Relaxed surfaces of HgInAsSe (P-4m2)

Miller indices refer to the conventional cell with roughly a = 4.3 Å, c = 12.2 Å. A slab's termination, or an adsorbate's site, needn't be the most stable one. Unless it was free, the lattice is the bulk crystal's, which may come from another functional.

A (001) slab (2 As, 2 Hg, 2 In and 2 Se atoms), relaxed in r2SCAN+rVV10 with the first 4 atoms held:
8
Lattice="4.3507 0 0 0 4.3507 0 0 0 24.9327" pbc="T T F"
In 2.175 2.175 10.362
As 0 2.175 11.751
Hg 0 0 13.239
As 2.175 0 14.727
Hg 0 0 6.948
Se 2.175 0 8.789
In 2.175 2.175 16.276
Se 0 2.175 17.705
